Relaxed structures from a DFT study of interstitial H near the interface of Si3N4 on Si(111)

They can include metastable forms and reference structures, such as a clean host or a free molecule. Learned potentials proposed many of the starting structures, and made any amorphous part.

A periodic cell (H26N83Si172, charge +1), relaxed in HSE06:
281
Lattice="11.5491 0 0 0 13.3358 0 -0.9832 0.6514 26.3475" pbc="T T T"
Si 1.616 3.387 0.496
Si 7.438 6.503 0.455
Si 11.148 6.684 0.468
Si 3.616 6.919 0.578
Si 11.228 0.31 0.726
Si 5.287 3.597 0.705
Si 1.783 10.18 0.655
Si 5.692 10.205 0.715
Si 3.495 0.185 0.768
Si 9.322 10.232 0.927
Si 9.356 3.382 0.987
Si 7.492 0.181 1.147
Si 1.644 5.684 1.19
Si 11.318 8.997 1.267
Si 7.477 8.848 1.389
Si 5.449 5.758 1.529
Si 3.686 9.1 1.453
Si 1.576 12.395 1.49
Si 5.469 12.403 1.55
Si 3.491 2.382 1.567
Si 7.27 2.476 1.601
Si 9.331 5.661 1.588
Si 11.332 2.408 1.715
Si 9.437 12.419 1.798
Si 1.672 5.693 3.669
Si 11.326 9.016 3.719
Si 7.45 8.982 3.791
Si 3.637 9.057 3.814
Si 3.558 2.392 3.912
Si 7.39 2.422 3.94
Si 9.355 5.714 3.928
Si 5.515 5.75 3.89
Si 1.631 12.398 3.863
Si 5.485 12.41 3.89
Si 11.307 2.383 4.024
Si 9.428 12.392 4.08
Si 1.694 7.908 4.536
Si 3.568 4.622 4.632
Si 9.399 7.951 4.618
Si 7.423 11.249 4.597
Si 3.57 11.273 4.613
Si 1.671 1.259 4.743
Si 5.486 1.29 4.706
Si 9.331 1.306 4.746
Si 7.42 4.628 4.713
Si 11.318 4.63 4.652
Si 5.524 7.957 4.675
Si 11.333 11.21 4.688
Si 1.694 7.912 6.93
Si -0.256 4.61 7.017
Si 3.587 4.603 7.019
Si 9.379 7.942 6.983
Si 5.515 7.958 7.028
Si -0.236 11.27 7.029
Si 3.59 11.277 6.957
Si 7.411 11.278 6.972
Si 1.677 1.273 7.088
Si 5.511 1.291 7.056
Si 9.337 1.285 7.094
Si 7.443 4.62 7.057
Si 1.689 10.144 7.722
Si 9.347 10.174 7.716
Si 1.653 3.512 7.847
Si -0.236 6.828 7.755
Si 3.603 6.811 7.799
Si 7.436 6.845 7.791
Si 5.496 10.187 7.799
Si -0.265 13.514 7.84
Si 3.608 13.473 7.797
Si 5.529 3.514 7.859
Si 9.358 3.5 7.863
Si 7.403 13.489 7.861
Si 1.687 10.179 10.047
Si 9.341 10.175 10.042
Si -0.234 6.817 10.103
Si 7.416 6.832 10.14
Si 3.626 13.467 10.131
Si 1.643 3.518 10.223
Si 5.566 3.51 10.245
Si 9.344 3.478 10.239
Si 3.626 6.784 10.168
Si 5.492 10.189 10.164
Si -0.259 13.552 10.211
Si 7.396 13.485 10.255
Si -0.258 9.076 10.711
Si 3.607 2.362 10.833
Si 3.558 9.022 10.838
Si 9.355 5.739 10.867
Si 7.433 9.062 10.855
Si 1.689 12.397 10.875
Si 9.367 12.367 10.878
Si 1.681 5.754 11.004
Si -0.282 2.443 11.117
Si 5.55 5.724 11.102
Si 5.467 12.364 11.107
Si 7.443 2.348 11.159
Si -0.289 9.082 12.998
Si 3.602 2.363 13.131
Si 9.356 5.807 13.187
Si 3.475 9.041 13.155
Si 7.382 9.084 13.181
Si 9.373 12.353 13.199
Si 1.661 12.465 13.214
Si 1.773 5.803 13.392
Si 5.604 5.728 13.546
Si 5.397 12.334 13.544
Si 7.466 2.307 13.633
Si -0.3 2.575 13.553
Si 9.356 8.045 13.879
Si -0.211 11.258 13.875
Si 1.666 1.38 14.039
Si 5.422 8.071 14.023
Si 7.442 11.258 14.018
Si 3.647 4.491 14.085
Si 1.52 8.059 14.06
Si 3.385 11.13 14.149
Si -0.255 5.035 14.2
Si 9.531 1.072 14.289
Si 5.312 1.228 14.339
Si 7.646 4.649 14.335
H 7.616 11.066 15.492
N 9.679 8.22 15.598
N 0.13 11.226 15.622
N 1.956 1.478 15.748
N 3.55 3.902 15.694
N 5.339 8.618 15.689
H 7.117 2.132 15.797
N -0.539 5.871 15.819
N 1.04 8.431 15.794
N 2.996 10.459 15.817
N 9.841 13.59 15.854
N 8.113 4.788 16.028
H 9.385 9.119 15.964
N 4.779 1.251 16.072
Si 3.347 2.269 16.311
Si -0.425 7.608 16.302
H 6.141 8.345 16.251
Si 1.3 10.114 16.284
H 1.534 0.811 16.394
Si 9.731 5.001 16.642
Si 4.324 9.637 16.59
Si -0.599 12.408 16.649
H -0.275 3.18 16.679
N 7.176 2.234 16.808
N 10.305 3.391 16.877
Si 8.759 13.378 17.194
Si 7.134 3.93 17.258
Si 4.066 4.409 17.276
N 7.04 13.013 17.261
Si 5.944 1.16 17.371
N 5.668 4.619 17.506
H 3.411 7.538 17.521
H 8.191 7.897 17.539
H 3.533 12.439 17.576
H 2.064 5.482 17.658
N 5.228 10.554 17.698
N 9.664 11.914 17.66
N 0.646 13.028 17.729
N 3.589 8.513 17.828
N 3.27 2.913 17.894
N 3.003 5.594 18.027
N 10.848 8.157 18.039
N 1.056 10.352 18.015
Si 6.631 11.51 18.035
H 2.674 8.882 18.12
H 0.294 0.504 18.23
N 9.574 5.814 18.155
Si 9.667 2.711 18.302
N 9.393 1.037 18.439
Si 9.284 7.437 18.386
N 7.86 10.36 18.523
N 3.232 12.151 18.5
N 8.193 3.607 18.642
Si 1.568 11.924 18.7
H 10.019 5.363 18.946
N 5.13 1.439 19.009
Si 0.08 9.333 19.038
Si 9.249 11.224 19.134
H 0.149 3.514 19.191
Si 4.472 11.19 19.202
N 6.153 8.102 19.351
Si 4.497 8.397 19.405
H 7.328 1.07 19.53
Si 3.771 2.569 19.451
N -0.585 2.874 19.459
N 5.908 12.078 19.473
Si 7.373 9.252 19.674
Si 3.104 5.58 19.754
Si 8.689 0.667 19.944
H 1.637 1.794 19.916
N 8.49 7.78 19.992
N 10.353 10.158 19.997
Si 7.805 4.165 20.175
N 3.715 7.142 20.167
Si 5.596 13.597 20.163
N 4.082 4.173 20.271
N 6.625 5.411 20.29
N 1.2 8.995 20.34
N 4.123 9.832 20.271
N 8.594 12.326 20.311
N 1.518 11.954 20.43
N 2.451 1.993 20.49
N 1.551 6.1 20.541
Si 6.863 7.003 20.479
H 9.095 7.885 20.814
N 9.296 4.52 20.932
Si 2.199 7.682 20.859
Si 10.377 3.145 21.031
N 9.166 1.809 21.157
N 6.78 3.235 21.23
Si 5.524 4.415 21.23
N 7.199 9.93 21.204
N 4.38 12.931 21.24
Si 1.363 10.488 21.37
N 6.568 0.657 21.562
Si 2.771 12.521 21.609
Si 7.744 11.543 21.708
N 0.353 3.908 21.794
Si 10.215 10.094 21.782
Si 0.677 5.565 21.913
Si 7.613 1.958 21.977
N 6.537 7.356 22.137
Si 3.756 9.657 22.067
Si 2.079 1.976 22.205
N 2.736 10.947 22.336
N 2.72 8.271 22.391
Si 9.439 5.037 22.522
N -0.827 6.202 22.523
Si 6.608 8.976 22.544
N 0.151 10.425 22.511
N 9.123 11.158 22.59
Si 5.49 13.133 22.561
N 9.613 8.692 22.748
N 2.44 13.69 22.75
N 5.203 4.988 22.871
N 6.536 11.887 22.991
H 2.613 5.485 23.129
N 5.085 9.555 23.061
N 0.608 1.917 23.19
N 3.339 2.701 23.249
N 8.072 5.518 23.318
N 1.694 5.892 23.286
N 9.954 3.594 23.377
Si 6.472 6.111 23.394
Si 0.105 3.518 23.494
N 7.815 1.898 23.67
Si 10.486 7.472 23.654
Si 1.969 7.543 23.794
Si 8.909 9.917 23.785
Si 3.303 1.083 24.023
Si 4.405 3.853 24.007
N 4.965 13.905 23.996
N 0.424 8.209 24.133
N 7.291 9.534 24.07
Si 5.955 10.66 24.07
Si 0.189 9.943 24.178
Si 6.36 1.519 24.56
Si 9.133 2.664 24.583
Si 0.594 1.709 24.9
N 5.606 2.977 24.875
N 10.17 10.159 24.9
Si 8.366 5.703 25.006
H 3.898 7.983 24.977
H 2.015 11.206 24.965
N 6.745 6.454 25.149
N 9.691 6.875 25.13
N 0.633 3.489 25.161
H 6.286 3.646 25.229
N 2.963 7.651 25.181
H 4.957 12.253 25.22
N 10.358 1.47 25.347
H 3.395 5.575 25.324
N 1.127 10.831 25.265
H 10.128 11.078 25.322
N 2.169 0.992 25.377
N 3.893 4.697 25.392
N 5.069 11.251 25.376
N 8.557 4.035 25.584
H 7.669 13.316 25.606
H 8.148 11.267 25.835
N 7.064 0.749 25.86

A periodic cell (H26N83Si172, charge -1), relaxed in HSE06:
281
Lattice="11.5491 0 0 0 13.3358 0 -0.9832 0.6514 26.3475" pbc="T T T"
Si 1.614 3.388 0.5
Si 7.439 6.503 0.459
Si 11.146 6.677 0.475
Si 3.615 6.919 0.585
Si 11.222 0.315 0.723
Si 5.284 3.598 0.696
Si 1.786 10.18 0.659
Si 5.682 10.211 0.719
Si 3.485 0.187 0.766
Si 9.316 10.237 0.93
Si 9.347 3.385 1.004
Si 7.487 0.182 1.142
Si 1.645 5.685 1.198
Si 11.313 9 1.234
Si 7.472 8.851 1.386
Si 5.449 5.756 1.532
Si 3.684 9.099 1.463
Si 1.57 12.396 1.489
Si 3.491 2.383 1.567
Si 7.262 2.475 1.603
Si 9.329 5.663 1.603
Si 5.461 12.408 1.55
Si 11.328 2.409 1.718
Si 9.432 12.424 1.795
Si 1.674 5.688 3.672
Si 11.326 9.011 3.7
Si 7.45 8.98 3.786
Si 3.637 9.052 3.818
Si 3.562 2.388 3.911
Si 7.389 2.417 3.94
Si 5.517 5.744 3.891
Si 9.355 5.712 3.936
Si 1.63 12.397 3.857
Si 5.485 12.412 3.886
Si 11.309 2.38 4.025
Si 9.43 12.39 4.074
Si 1.69 7.905 4.535
Si 3.57 4.617 4.636
Si 9.402 7.951 4.618
Si 7.423 11.248 4.59
Si 3.571 11.273 4.606
Si 1.674 1.256 4.743
Si 5.487 1.288 4.712
Si 9.333 1.302 4.745
Si 7.421 4.621 4.716
Si 11.32 4.626 4.656
Si 5.526 7.952 4.675
Si 11.335 11.204 4.676
Si 1.696 7.905 6.925
Si 3.593 11.276 6.945
Si -0.251 4.603 7.019
Si 3.592 4.593 7.02
Si 9.382 7.939 6.979
Si 5.517 7.951 7.023
Si -0.227 11.269 7.012
Si 7.415 11.276 6.961
Si 1.683 1.269 7.086
Si 5.517 1.287 7.06
Si 9.343 1.278 7.09
Si 7.447 4.609 7.057
Si 1.695 10.141 7.708
Si 9.356 10.177 7.696
Si -0.233 6.822 7.755
Si 3.605 6.802 7.795
Si 7.439 6.836 7.784
Si 5.499 10.185 7.784
Si -0.258 13.508 7.838
Si 3.614 13.468 7.798
Si 1.657 3.504 7.854
Si 5.535 3.508 7.868
Si 9.364 3.49 7.866
Si 7.411 13.484 7.862
Si 1.699 10.174 10.028
Si 9.359 10.182 10.014
Si -0.229 6.808 10.099
Si 7.419 6.82 10.128
Si 5.498 10.186 10.142
Si 3.636 13.459 10.13
Si 1.649 3.507 10.23
Si 9.353 3.463 10.241
Si 3.629 6.771 10.161
Si -0.247 13.545 10.208
Si 5.575 3.503 10.255
Si 7.409 13.477 10.254
Si -0.248 9.074 10.685
Si 3.616 2.352 10.842
Si 3.567 9.011 10.816
Si 7.451 9.064 10.798
Si 9.357 5.726 10.857
Si 1.699 12.387 10.874
Si 9.382 12.363 10.882
Si 1.685 5.743 11.007
Si -0.274 2.43 11.133
Si 5.553 5.719 11.11
Si 5.482 12.357 11.102
Si 7.453 2.337 11.172
Si -0.272 9.078 12.967
Si 3.618 2.346 13.14
Si 3.485 9.029 13.124
Si 7.404 9.086 13.105
Si 9.349 5.789 13.171
Si 9.397 12.339 13.205
Si 1.686 12.442 13.211
Si 1.77 5.786 13.393
Si 5.419 12.318 13.533
Si -0.293 2.558 13.575
Si 5.601 5.735 13.556
Si 7.482 2.29 13.652
Si 9.36 8.04 13.814
Si -0.187 11.242 13.885
Si 1.68 1.356 14.042
Si 1.527 8.05 14.031
Si 5.456 8.103 13.977
Si 7.463 11.24 13.997
Si 3.648 4.476 14.091
Si 3.421 11.106 14.135
Si -0.268 5.026 14.2
Si 9.546 1.041 14.326
Si 5.331 1.207 14.349
Si 7.638 4.644 14.339
N 9.649 8.22 15.522
H 7.644 11.038 15.465
N 5.471 8.778 15.569
N 0.165 11.207 15.617
N 1.981 1.431 15.745
N 3.544 3.872 15.691
N 1.024 8.433 15.724
H 7.113 2.147 15.812
N -0.569 5.872 15.79
N 3.056 10.433 15.762
H 9.336 9.105 15.907
N 9.85 13.546 15.874
N 8.091 4.799 16.026
N 4.804 1.226 16.073
H 6.254 8.467 16.139
Si 3.365 2.233 16.315
Si -0.457 7.63 16.256
Si 1.382 10.098 16.259
H 1.55 0.767 16.393
Si 4.376 9.594 16.612
H -0.289 3.224 16.709
Si 9.706 5.028 16.65
Si -0.582 12.349 16.681
N 7.164 2.258 16.821
N 10.279 3.411 16.869
Si 8.793 13.34 17.241
Si 7.11 3.947 17.268
Si 4.037 4.389 17.284
N 7.066 13.021 17.293
Si 5.967 1.149 17.393
N 5.639 4.622 17.506
H 3.356 7.614 17.492
H 8.165 7.935 17.535
H 3.536 12.454 17.611
H 2.022 5.498 17.677
N 5.246 10.611 17.675
N 9.692 11.908 17.725
N 0.676 12.989 17.72
N 3.818 8.477 17.756
N 3.28 2.87 17.89
N 10.807 8.194 17.936
N 1.157 10.316 17.965
N 2.961 5.521 18.05
N 9.535 5.856 18.148
Si 6.644 11.52 18.078
H 0.298 13.775 18.245
Si 9.646 2.727 18.298
H 1.58 7.759 18.342
Si 9.281 7.504 18.372
N 9.392 1.054 18.454
N 3.237 12.173 18.538
N 8.179 3.633 18.649
N 7.868 10.394 18.567
Si 0.681 8.851 18.75
Si 1.578 11.861 18.699
H 9.956 5.399 18.947
N 5.138 1.435 19.022
H 0.157 3.521 19.172
Si 4.47 11.161 19.184
Si 9.291 11.197 19.232
Si 4.496 8.388 19.311
N -0.6 2.91 19.443
N 6.182 8.15 19.421
Si 3.781 2.567 19.457
N 5.892 12.08 19.504
H 7.334 1.14 19.571
Si 7.411 9.286 19.727
Si 3.107 5.585 19.757
H 1.705 1.622 19.931
Si 8.682 0.687 19.963
N 8.515 7.796 20.005
Si 7.8 4.201 20.183
N 3.748 7.13 20.151
N 10.231 10.163 20.154
Si 5.563 13.586 20.186
N 4.087 4.165 20.275
N 6.625 5.445 20.311
N 4.14 9.817 20.265
N 1.236 8.984 20.397
N 1.488 11.947 20.429
N 8.568 12.37 20.361
N 2.456 2.006 20.497
Si 6.878 7.043 20.501
N 1.582 6.096 20.587
H 9.166 7.923 20.781
N 9.293 4.546 20.942
Si 2.261 7.677 20.873
Si 10.372 3.174 21.011
N 9.169 1.842 21.172
N 6.784 3.265 21.236
Si 5.522 4.436 21.227
N 7.217 9.957 21.266
N 4.354 12.941 21.276
Si 1.281 10.476 21.355
N 6.523 0.701 21.585
Si 2.745 12.484 21.615
N 0.325 3.929 21.802
Si 10.16 10.14 21.825
Si 7.763 11.566 21.761
Si 0.67 5.587 21.927
Si 7.601 1.98 21.974
Si 3.755 9.658 22.036
Si 2.076 1.969 22.204
N 6.548 7.373 22.175
N 2.692 10.914 22.327
N 2.768 8.232 22.422
Si 9.44 5.057 22.533
N -0.837 6.23 22.536
Si 6.606 8.998 22.576
N 0.118 10.444 22.556
Si 5.469 13.147 22.577
N 9.101 11.21 22.716
N 9.578 8.717 22.837
N 2.414 13.68 22.756
N 5.199 4.992 22.881
N 6.523 11.922 23.028
N 5.072 9.583 23.068
N 0.605 1.937 23.195
H 2.583 5.479 23.158
N 3.328 2.7 23.256
N 8.063 5.511 23.335
N 1.666 5.883 23.329
N 9.952 3.632 23.422
Si 6.469 6.123 23.398
Si 0.099 3.539 23.499
N 7.803 1.919 23.675
Si 10.472 7.496 23.672
Si 1.967 7.546 23.801
Si 8.887 9.943 23.859
Si 3.284 1.078 24.021
Si 4.399 3.856 24.003
N 4.944 13.911 24.026
N 7.259 9.554 24.131
Si 5.93 10.682 24.079
N 0.421 8.213 24.165
Si 0.177 9.949 24.193
Si 6.348 1.526 24.559
Si 9.119 2.678 24.588
Si 0.585 1.718 24.898
N 5.597 2.984 24.889
Si 8.361 5.7 25.013
H 3.885 8.003 24.985
N 10.172 10.176 24.976
H 2.024 11.19 24.968
N 0.633 3.491 25.175
H 6.289 3.657 25.212
N 6.742 6.45 25.169
N 9.69 6.86 25.155
N 2.961 7.644 25.199
H 4.904 12.267 25.226
H 3.399 5.587 25.322
N 1.135 10.826 25.283
H 10.152 11.128 25.322
N 2.153 0.992 25.382
N 10.35 1.478 25.353
N 3.882 4.7 25.393
N 5.037 11.269 25.391
N 8.537 4.035 25.608
H 7.646 13.31 25.596
H 8.129 11.287 25.847
N 7.062 0.756 25.86
